Relaxed structures from a DFT study of atomic O adsorbed on Si/Ti-terminated Ti5Si3(0001)

They can include metastable forms and reference structures, such as a clean host or a free molecule. Learned potentials proposed many of the starting structures, and made any amorphous part.

A slab (OSi36Ti54, net moment 3.1 μB), relaxed in rev-vdW-DF2 with the first 48 atoms held:
91
Lattice="12.894 0 0 -6.447 11.1665 0 0 0 22.5" pbc="T T F"
Si 6.447 0.807 6
Si 2.525 1.458 6
Si 10.369 1.458 6
Ti 0 1.858 6
Ti 4.838 2.793 6
Ti 8.056 2.793 6
Si 0 4.529 6
Si 3.922 5.18 6
Si 8.972 5.18 6
Ti 6.447 5.58 6
Ti -1.609 6.515 6
Ti 1.609 6.515 6
Si 6.447 8.251 6
Si -2.525 8.902 6
Si 2.525 8.902 6
Ti 0 9.303 6
Ti -4.838 10.237 6
Ti 4.838 10.237 6
Ti 4.298 0 7.276
Ti 8.596 0 7.276
Ti -2.149 3.722 7.276
Ti 2.149 3.722 7.276
Ti -4.298 7.444 7.276
Ti 4.298 7.444 7.276
Ti 1.609 0.929 8.552
Ti 11.285 0.929 8.552
Ti 6.447 1.864 8.552
Si 3.922 2.264 8.552
Si 8.972 2.264 8.552
Si 0 2.915 8.552
Ti 4.838 4.651 8.552
Ti 8.056 4.651 8.552
Ti 0 5.586 8.552
Si -2.525 5.987 8.552
Si 2.525 5.987 8.552
Si 6.447 6.637 8.552
Ti -1.609 8.373 8.552
Ti 1.609 8.373 8.552
Ti 6.447 9.308 8.552
Si -3.922 9.709 8.552
Si 3.922 9.709 8.552
Si 0 10.36 8.552
Ti 4.298 0 9.829
Ti 8.596 0 9.829
Ti -2.149 3.722 9.829
Ti 2.149 3.722 9.829
Ti -4.298 7.444 9.829
Ti 4.298 7.444 9.829
Ti 0 1.818 11.042
Ti -4.872 10.257 11.041
Ti 4.872 10.258 11.042
Si 6.447 0.786 11.068
Si 2.558 1.477 11.135
Si 10.335 1.478 11.136
Ti 4.869 2.811 11.082
Ti 8.024 2.812 11.082
Si 0 4.477 11.133
Si 3.903 5.191 11.069
Si 8.989 5.19 11.068
Ti 6.447 5.544 11.083
Ti -1.587 6.528 11.084
Ti 1.587 6.528 11.083
Si 6.447 8.213 11.135
Si -2.57 8.928 11.133
Si 2.57 8.928 11.134
Ti 0 9.276 11.084
Ti 4.361 0.04 12.532
Ti 8.532 0.038 12.532
Ti 2.215 3.756 12.531
Ti 10.68 3.759 12.531
Ti 4.302 7.37 12.531
Ti 8.593 7.37 12.532
Ti 1.492 0.862 13.511
Ti 11.402 0.862 13.51
Ti 6.447 1.843 13.472
Si 0 3.011 13.487
Ti 4.822 4.66 13.47
Ti 8.075 4.661 13.472
Ti 0.001 5.631 13.48
Ti -1.571 8.352 13.482
Ti 1.571 8.35 13.48
Ti 6.447 9.444 13.51
Si -3.839 9.66 13.487
Si 3.839 9.66 13.487
Si 3.951 2.281 13.687
Si 8.945 2.28 13.684
Si -2.488 6.008 13.732
Si 2.49 6.007 13.729
Si 6.447 6.604 13.688
Si 0 10.317 13.732
O 0 -0.001 14.383

A slab (OSi36Ti54, net moment 1.9 μB), relaxed in rev-vdW-DF2 with the first 48 atoms held:
91
Lattice="12.894 0 0 -6.447 11.1665 0 0 0 22.5" pbc="T T F"
Si 6.447 0.807 6
Si 2.525 1.458 6
Si 10.369 1.458 6
Ti 0 1.858 6
Ti 4.838 2.793 6
Ti 8.056 2.793 6
Si 0 4.529 6
Si 3.922 5.18 6
Si 8.972 5.18 6
Ti 6.447 5.58 6
Ti -1.609 6.515 6
Ti 1.609 6.515 6
Si 6.447 8.251 6
Si -2.525 8.902 6
Si 2.525 8.902 6
Ti 0 9.303 6
Ti -4.838 10.237 6
Ti 4.838 10.237 6
Ti 4.298 0 7.276
Ti 8.596 0 7.276
Ti -2.149 3.722 7.276
Ti 2.149 3.722 7.276
Ti -4.298 7.444 7.276
Ti 4.298 7.444 7.276
Ti 1.609 0.929 8.552
Ti 11.285 0.929 8.552
Ti 6.447 1.864 8.552
Si 3.922 2.264 8.552
Si 8.972 2.264 8.552
Si 0 2.915 8.552
Ti 4.838 4.651 8.552
Ti 8.056 4.651 8.552
Ti 0 5.586 8.552
Si -2.525 5.987 8.552
Si 2.525 5.987 8.552
Si 6.447 6.637 8.552
Ti -1.609 8.373 8.552
Ti 1.609 8.373 8.552
Ti 6.447 9.308 8.552
Si -3.922 9.709 8.552
Si 3.922 9.709 8.552
Si 0 10.36 8.552
Ti 4.298 0 9.829
Ti 8.596 0 9.829
Ti -2.149 3.722 9.829
Ti 2.149 3.722 9.829
Ti -4.298 7.444 9.829
Ti 4.298 7.444 9.829
Si 6.447 0.76 11.1
Si 2.561 1.479 11.111
Si 10.333 1.479 11.11
Ti 0 1.819 11.082
Ti 4.868 2.81 11.071
Ti 8.026 2.811 11.071
Si 0 4.464 11.074
Si 3.88 5.204 11.101
Si 9.013 5.204 11.101
Ti 6.447 5.546 11.072
Ti -1.555 6.546 11.079
Ti 1.556 6.547 11.079
Si 6.447 8.21 11.11
Si -2.583 8.935 11.076
Si 2.582 8.935 11.077
Ti 0 9.242 11.08
Ti -4.872 10.258 11.08
Ti 4.872 10.257 11.08
O 0 7.444 12.327
Ti -2.131 3.75 12.543
Ti 2.132 3.749 12.543
Ti -4.266 7.443 12.543
Ti 4.267 7.444 12.543
Ti -2.131 11.14 12.542
Ti 2.132 11.14 12.542
Ti 0.001 5.651 13.429
Ti -1.552 8.34 13.429
Ti 1.553 8.34 13.429
Ti 1.619 0.933 13.472
Ti 11.277 0.933 13.471
Ti 6.448 1.873 13.464
Ti 4.847 4.646 13.463
Ti 8.049 4.647 13.465
Ti 6.448 9.298 13.471
Si 3.94 2.275 13.636
Si 8.955 2.275 13.636
Si 6.447 6.616 13.638
Si 0.001 2.886 13.682
Si -2.524 5.987 13.725
Si 2.525 5.986 13.723
Si -3.944 9.722 13.677
Si 3.947 9.722 13.677
Si 0.001 10.357 13.726
